Relaxed crystal structures

BaCu3O4 (Cmmm), relaxed in r2SCAN+U+rVV10:
{"group": "Cmmm", "cell": {"a": 5.519, "b": 10.994, "c": 3.869}, "sites": [["Ba", "2a", 0, 0, 0], ["Cu", "2c", 0.5, 0, 0.5], ["Cu", "4j", 0, 0.2477, 0.5], ["O", "8q", 0.2425, 0.3724, 0.5]]}

Cu3O4 (C2/m), relaxed in r2SCAN+U+rVV10:
{"group": "C2/m", "cell": {"a": 10.878, "b": 2.818, "c": 4.998, "beta": 111.25}, "sites": [["Cu", "2a", 0, 0, 0], ["Cu", "4i", 0.6373, 0, 0.6062], ["O", "4i", 0.1359, 0, 0.3528], ["O", "4i", 0.129, 0, 0.8442]]}

Cu3O4 (P-1), relaxed in r2SCAN+U+rVV10:
{"group": "P-1", "cell": {"a": 2.905, "b": 4.959, "c": 5.263, "alpha": 66.46, "beta": 76.93, "gamma": 86.13}, "sites": [["Cu", "1a", 0, 0, 0], ["Cu", "2i", 0.3514, 0.3018, 0.397], ["O", "2i", 0.0337, 0.6449, 0.8855], ["O", "2i", 0.2472, 0.7889, 0.3293]]}

BaO2 (I4/mmm), relaxed in r2SCAN+U+rVV10:
{"group": "I4/mmm", "cell": {"a": 3.791, "c": 6.813}, "sites": [["Ba", "2a", 0, 0, 0], ["O", "4e", 0, 0, 0.3915]]}

Ba4Cu3O6(O2) (Cmcm), relaxed in r2SCAN+U+rVV10:
{"group": "Cmcm", "cell": {"a": 3.867, "b": 63.814, "c": 3.965}, "sites": [["Ba", "4c", 0, 0.4567, 0.25], ["Ba", "4c", 0, 0.0877, 0.25], ["Ba", "4c", 0, 0.8263, 0.25], ["Ba", "4c", 0, 0.723, 0.25], ["Cu", "4c", 0, 0.0159, 0.25], ["Cu", "4c", 0, 0.6471, 0.25], ["Cu", "4c", 0, 0.3849, 0.25], ["O", "4c", 0, 0.0459, 0.25], ["O", "4c", 0, 0.9862, 0.25], ["O", "4c", 0, 0.6774, 0.25], ["O", "4c", 0, 0.4149, 0.25], ["O", "4c", 0, 0.6174, 0.25], ["O", "4c", 0, 0.3553, 0.25], ["O", "4c", 0, 0.7871, 0.25], ["O", "4c", 0, 0.7641, 0.25]]}

Cu15O16 (P-1), relaxed in r2SCAN+U+rVV10:
{"group": "P-1", "cell": {"a": 2.843, "b": 5.141, "c": 22.375, "alpha": 85.11, "beta": 94.03, "gamma": 92.95}, "sites": [["Cu", "1a", 0, 0, 0], ["Cu", "2i", 0.2279, 0.8998, 0.1276], ["Cu", "2i", 0.4434, 0.8028, 0.2555], ["Cu", "2i", 0.6448, 0.7155, 0.3849], ["Cu", "2i", 0.6151, 0.4498, 0.0638], ["Cu", "2i", 0.8397, 0.3508, 0.1915], ["Cu", "2i", 0.046, 0.2578, 0.32], ["Cu", "2i", 0.2301, 0.1847, 0.4457], ["O", "2i", 0.1349, 0.7049, 0.0572], ["O", "2i", 0.3596, 0.6056, 0.1852], ["O", "2i", 0.5669, 0.5138, 0.3147], ["O", "2i", 0.7461, 0.4188, 0.4409], ["O", "2i", 0.0953, 0.1947, 0.0703], ["O", "2i", 0.3196, 0.0962, 0.1975], ["O", "2i", 0.5252, 0.0022, 0.3245], ["O", "2i", 0.7097, 0.9448, 0.4481]]}

Cu15O16 (C2/m), relaxed in r2SCAN:
{"group": "C2/m", "cell": {"a": 45.271, "b": 2.853, "c": 5.128, "beta": 95.26}, "sites": [["Cu", "2a", 0, 0, 0], ["Cu", "4i", 0.0642, 0, 0.0962], ["Cu", "4i", 0.1284, 0, 0.19], ["Cu", "4i", 0.1933, 0, 0.2779], ["Cu", "4i", 0.277, 0, 0.1907], ["Cu", "4i", 0.3394, 0, 0.2654], ["Cu", "4i", 0.4037, 0, 0.3565], ["Cu", "4i", 0.4679, 0, 0.4518], ["O", "4i", 0.0299, 0, 0.2939], ["O", "4i", 0.0342, 0, 0.8024], ["O", "4i", 0.0942, 0, 0.3896], ["O", "4i", 0.0983, 0, 0.8973], ["O", "4i", 0.1587, 0, 0.4796], ["O", "4i", 0.1621, 0, 0.9893], ["O", "4i", 0.2209, 0, 0.5752], ["O", "4i", 0.2238, 0, 0.0496]]}

Ba4Cu3O6(O2) (Cmcm), relaxed in r2SCAN:
{"group": "Cmcm", "cell": {"a": 3.913, "b": 63.727, "c": 3.979}, "sites": [["Ba", "4c", 0, 0.4569, 0.25], ["Ba", "4c", 0, 0.0878, 0.25], ["Ba", "4c", 0, 0.8268, 0.25], ["Ba", "4c", 0, 0.7229, 0.25], ["Cu", "4c", 0, 0.0159, 0.25], ["Cu", "4c", 0, 0.6469, 0.25], ["Cu", "4c", 0, 0.3851, 0.25], ["O", "4c", 0, 0.0457, 0.25], ["O", "4c", 0, 0.9864, 0.25], ["O", "4c", 0, 0.6769, 0.25], ["O", "4c", 0, 0.4149, 0.25], ["O", "4c", 0, 0.6173, 0.25], ["O", "4c", 0, 0.3556, 0.25], ["O", "4c", 0, 0.7872, 0.25], ["O", "4c", 0, 0.7642, 0.25]]}
